Relaxed structures: R-3c FeBO3(0001) on P21 Te2O5(100)

2 cells of FeBO3(0001) on 1 of Te2O5(100), with [11-20] along [010]; the film is strained by +1.5% and −1.1% in the plane and +0.1% along its normal. The learned potential PET-MAD placed the film on the substrate, for up to three pairs of terminations. DFT then relaxed up to 6 Å on each side of the interface, with the rest of the substrate held and the rest of the film rigid, and the same atoms of each slab alone.

The interface (16 B, 16 Fe, 88 O and 16 Te atoms), relaxed in r2SCAN+rVV10:
136
Lattice="4.6808 0 0 0 7.9026 0 0 0 53.76" pbc="T T F"
O 2.295 4.751 6.704
O 0.811 2.86 7.966
Te 1.845 4.409 8.395
O 2.746 6.081 8.937
Te 4.62 1.364 9.001
O 1.593 0.471 9.105
O 3.033 3.404 9.531
O 0.617 5 9.811
O 3.911 0.094 10.53
Te 2.284 7.048 10.527
O 0.459 2.379 10.578
Te 4.17 3.946 11.087
O 3.298 5.524 11.548
O 3.079 2.778 12.174
O 0.756 4.254 12.495
O 0.985 1.481 13.173
Te 1.836 3.074 13.612
O 2.779 4.661 14.113
Te 0.009 7.883 14.197
O 1.652 6.994 14.282
O 3.064 2.071 14.753
O 0.724 3.552 15.143
O 3.993 6.532 15.613
Te 2.35 5.642 15.699
O 0.438 0.962 15.783
Te 4.176 2.549 16.284
O 3.325 4.142 16.723
O 3.051 1.407 17.349
O 0.71 2.811 17.73
O 0.985 0.075 18.357
Te 1.836 1.668 18.795
O 2.779 3.255 19.297
Te 0.009 6.478 19.38
O 1.652 5.588 19.466
O 3.064 0.666 19.937
O 0.724 2.146 20.326
O 3.993 5.126 20.797
Te 2.35 4.237 20.882
O 0.438 7.459 20.966
Te 4.176 1.143 21.467
O 3.325 2.736 21.906
O 3.117 0.003 22.606
O 0.758 1.396 22.882
O 1.085 6.526 23.311
Te 1.796 0.214 24.005
Te 4.434 5.209 24.109
O 1.205 3.95 24.151
O 2.731 1.77 24.602
O 2.973 7.029 25.151
O 0.563 0.615 25.454
O 3.554 4.001 25.502
O 0.473 5.908 25.723
Te 1.954 3.089 25.773
Te 4.223 7.318 26.68
O 3.332 0.863 27.44
O 3.232 5.818 27.648
B 3.942 4.579 27.82
O 3.201 3.43 27.941
O 0.904 7.355 27.924
O 0.598 4.556 27.966
Fe 1.432 5.893 29.031
Fe 3.629 1.944 29.081
O 2.011 2.042 30.114
O 4.425 0.502 30.208
O 4.662 3.232 30.245
B 1.355 3.262 30.199
O 4.433 6.019 30.243
O 2.371 7.216 30.211
B 3.746 7.207 30.23
O 2.081 4.423 30.273
Fe 1.374 0.585 31.406
Fe 3.72 4.558 31.429
O 3.027 0.714 32.602
O 0.426 1.9 32.614
B 3.725 1.899 32.612
O 3.019 3.079 32.612
O 0.676 4.675 32.64
B 1.379 5.856 32.629
O 2.758 5.858 32.628
O 0.685 7.046 32.62
Fe 1.377 3.207 33.82
Fe 3.717 7.159 33.82
B 1.364 0.573 35.02
O 4.655 0.583 35.018
O 2.062 1.761 35.014
O 4.415 3.337 35.027
O 2.315 4.534 35.018
B 3.704 4.524 35.02
O 4.402 5.712 35.014
O 2.075 7.289 35.027
Fe 3.717 1.893 36.219
Fe 1.377 5.845 36.219
O 3.019 0.448 37.411
O 0.689 2.024 37.426
B 1.388 3.212 37.419
O 2.778 3.202 37.419
O 0.678 4.399 37.411
O 3.03 5.975 37.426
O 0.437 7.153 37.419
B 3.728 7.163 37.419
Fe 1.377 0.573 38.618
Fe 3.717 4.525 38.618
O 4.415 0.703 39.825
O 2.315 1.9 39.816
B 3.704 1.89 39.818
O 4.402 3.078 39.812
O 2.075 4.654 39.825
B 1.364 5.841 39.818
O 4.655 5.851 39.816
O 2.062 7.029 39.812
Fe 1.377 3.21 41.017
Fe 3.717 7.162 41.017
O 3.017 5.688 42.128
B 1.385 0.583 42.18
O 2.77 0.605 42.191
O 3.023 3.319 42.202
O 0.418 4.496 42.162
B 3.719 4.509 42.156
O 0.687 7.298 42.167
O 0.698 1.784 42.253
Fe 1.389 5.755 43.295
Fe 3.714 1.951 43.398
O 4.444 6.018 44.399
O 2.329 7.111 44.358
B 3.694 7.152 44.431
O 4.304 0.483 44.549
O 2.05 4.331 44.461
B 1.319 3.209 44.706
O 4.6 3.189 44.701
O 2.021 2.002 44.846
Fe 1.303 0.378 45.448
Fe 3.862 4.739 45.748
O 0.67 4.795 46.808
O 2.806 5.776 46.77
B 1.459 5.905 46.819
O 0.942 7.224 46.823

The strained slab of R-3c FeBO3(0001) alone (16 B, 16 Fe and 48 O atoms), relaxed in r2SCAN+rVV10:
80
Lattice="4.6808 0 0 0 7.9026 0 0 0 32" pbc="T T F"
O 3.266 4.006 6.49
B 3.728 5.33 6.461
O 0.39 5.516 6.485
O 2.905 6.411 6.512
Fe 1.423 6.516 7.599
Fe 3.592 2.9 7.858
O 4.352 1.276 8.556
O 2.25 0.129 8.696
B 3.634 0.094 8.687
O 1.915 2.839 8.801
B 1.292 4.058 8.908
O 2.033 5.197 8.934
O 4.344 6.847 8.87
O 4.603 4.098 8.951
Fe 1.292 1.339 9.968
Fe 3.662 5.449 10.077
O 2.958 1.527 11.144
O 0.349 2.708 11.193
B 3.65 2.721 11.203
O 2.952 3.905 11.233
B 1.3 6.694 11.244
O 2.674 6.708 11.238
O 0.602 7.877 11.218
O 0.607 5.513 11.261
Fe 3.645 0.09 12.404
Fe 1.305 4.041 12.404
O 2.003 0.22 13.611
B 1.292 1.407 13.604
O 4.583 1.417 13.602
O 1.99 2.595 13.598
O 4.343 4.171 13.611
O 2.243 5.368 13.602
B 3.632 5.358 13.604
O 4.33 6.546 13.598
Fe 3.645 2.727 14.803
Fe 1.304 6.679 14.803
O 0.365 0.085 16.003
B 3.656 0.095 16.003
O 2.947 1.282 15.995
O 0.617 2.858 16.01
B 1.316 4.046 16.003
O 2.706 4.036 16.003
O 0.606 5.233 15.995
O 2.958 6.809 16.01
Fe 1.305 1.407 17.202
Fe 3.645 5.359 17.202
O 4.343 1.537 18.409
O 2.243 2.734 18.4
B 3.632 2.724 18.402
O 4.33 3.912 18.396
O 2.003 5.488 18.409
B 1.292 6.675 18.402
O 4.583 6.685 18.4
O 1.99 7.863 18.396
Fe 3.645 0.093 19.601
Fe 1.304 4.044 19.601
O 0.346 5.33 20.746
B 3.647 5.343 20.74
O 2.945 6.522 20.712
O 0.615 0.229 20.751
B 1.313 1.417 20.765
O 2.698 1.439 20.775
O 0.626 2.618 20.837
O 2.951 4.153 20.786
Fe 1.317 6.589 21.879
Fe 3.642 2.785 21.983
O 2.256 0.043 22.943
B 3.622 0.083 23.015
O 1.978 5.165 23.046
O 4.372 6.852 22.983
O 4.232 1.317 23.134
B 1.247 4.043 23.29
O 4.528 4.023 23.285
O 1.949 2.836 23.43
Fe 1.231 1.212 24.032
Fe 3.79 5.573 24.332
O 0.87 0.155 25.407
O 0.598 5.629 25.392
O 2.734 6.61 25.354
B 1.387 6.739 25.404

The interface (16 B, 16 Fe, 88 O and 16 Te atoms), relaxed in r2SCAN+rVV10:
136
Lattice="4.6808 0 0 0 7.9026 0 0 0 53.76" pbc="T T F"
O 1.704 5.208 6.651
O 0.927 2.917 7.842
Te 1.797 4.562 8.31
Te 0.091 1.402 8.864
O 2.829 6.149 8.867
O 1.78 0.601 9.031
O 3.09 3.527 9.333
O 0.649 5.089 9.771
O 4.097 0.105 10.405
O 0.486 2.457 10.445
Te 2.425 7.148 10.449
Te 4.166 3.996 10.963
O 3.304 5.565 11.475
O 3.054 2.798 12.004
O 0.733 4.26 12.397
O 0.985 1.481 13.037
Te 1.836 3.074 13.476
O 2.779 4.661 13.978
O 1.652 6.994 14.147
Te 0.009 7.883 14.061
O 3.064 2.071 14.618
O 0.724 3.552 15.007
O 3.993 6.532 15.478
O 0.438 0.962 15.647
Te 2.35 5.642 15.563
Te 4.176 2.549 16.148
O 3.325 4.142 16.587
O 3.051 1.407 17.214
O 0.71 2.811 17.594
O 0.985 0.075 18.221
Te 1.836 1.668 18.66
O 2.779 3.255 19.161
Te 0.009 6.478 19.245
O 1.652 5.588 19.33
O 3.064 0.666 19.801
O 0.724 2.146 20.19
Te 2.35 4.237 20.747
O 3.993 5.126 20.661
O 0.438 7.459 20.83
Te 4.176 1.143 21.332
O 3.325 2.736 21.77
O 3.051 7.867 22.378
O 0.709 1.435 22.79
O 0.886 6.613 23.377
Te 1.828 0.243 23.817
Te 0.178 4.865 24.307
O 2.819 1.73 24.382
O 1.908 4.235 24.431
O 2.927 6.986 25.015
O 0.711 0.7 25.414
O 4.297 3.409 25.642
O 0.339 5.88 25.953
Te 2.552 2.797 26.058
Te 4.178 7.545 26.357
O 3.076 1.037 26.95
O 4.653 7.302 28.105
O 0.899 2.295 28.246
O 3.392 3.27 28.183
B 0.1 3.406 28.256
O 0.628 4.65 28.371
Fe 2.347 2.253 29.46
Fe 0.155 6.007 29.514
O 1.472 0.799 30.521
B 0.085 0.816 30.558
O 4.074 2.004 30.596
B 2.437 4.796 30.636
O 3.803 4.763 30.648
O 1.794 6.006 30.55
O 4.066 7.537 30.622
O 1.719 3.628 30.691
Fe 0.06 3.444 31.834
Fe 2.442 7.463 31.785
O 3.123 0.985 33.007
O 1.042 2.159 33.002
B 2.42 2.166 33.014
O 3.116 3.352 33.022
O 0.782 4.942 32.994
B 0.081 6.128 32.998
O 3.38 6.126 33
O 0.781 7.313 32.992
Fe 0.083 0.865 34.204
Fe 2.423 4.817 34.204
O 1.724 0.736 35.411
O 4.078 2.312 35.398
B 0.096 3.5 35.404
O 1.485 3.49 35.402
O 4.065 4.687 35.411
O 1.738 6.263 35.398
O 3.825 7.442 35.402
B 2.436 7.451 35.404
Fe 2.423 2.179 36.603
Fe 0.083 6.131 36.603
B 0.071 0.861 37.803
O 3.362 0.871 37.803
O 0.77 2.049 37.81
O 3.121 3.625 37.795
O 1.022 4.822 37.803
B 2.412 4.812 37.803
O 3.11 6 37.81
O 0.781 7.576 37.795
Fe 0.083 3.499 39.002
Fe 2.423 7.451 39.002
O 1.738 0.995 40.196
B 2.436 2.183 40.202
O 3.825 2.173 40.2
O 1.724 3.37 40.209
O 4.078 4.946 40.196
B 0.096 6.134 40.202
O 1.485 6.125 40.2
O 4.065 7.321 40.209
Fe 0.083 0.862 41.401
Fe 2.423 4.814 41.401
O 0.783 2.336 42.512
B 0.081 3.515 42.54
O 3.382 3.528 42.546
O 3.113 0.727 42.551
O 0.777 4.705 42.586
O 3.102 6.241 42.637
O 1.029 7.419 42.575
B 2.415 7.441 42.564
Fe 2.41 2.269 43.679
Fe 0.085 6.073 43.782
O 1.471 0.913 44.742
B 0.105 0.873 44.815
O 4.037 2.006 44.783
O 1.75 3.694 44.846
O 4.176 7.541 44.933
B 2.481 4.815 45.09
O 3.88 4.836 45.085
O 1.778 6.022 45.23
Fe 2.496 7.646 45.832
Fe 4.618 3.285 46.132
O 2.857 0.8 47.207
B 2.341 2.119 47.203
O 0.994 2.248 47.154
O 3.129 3.229 47.192
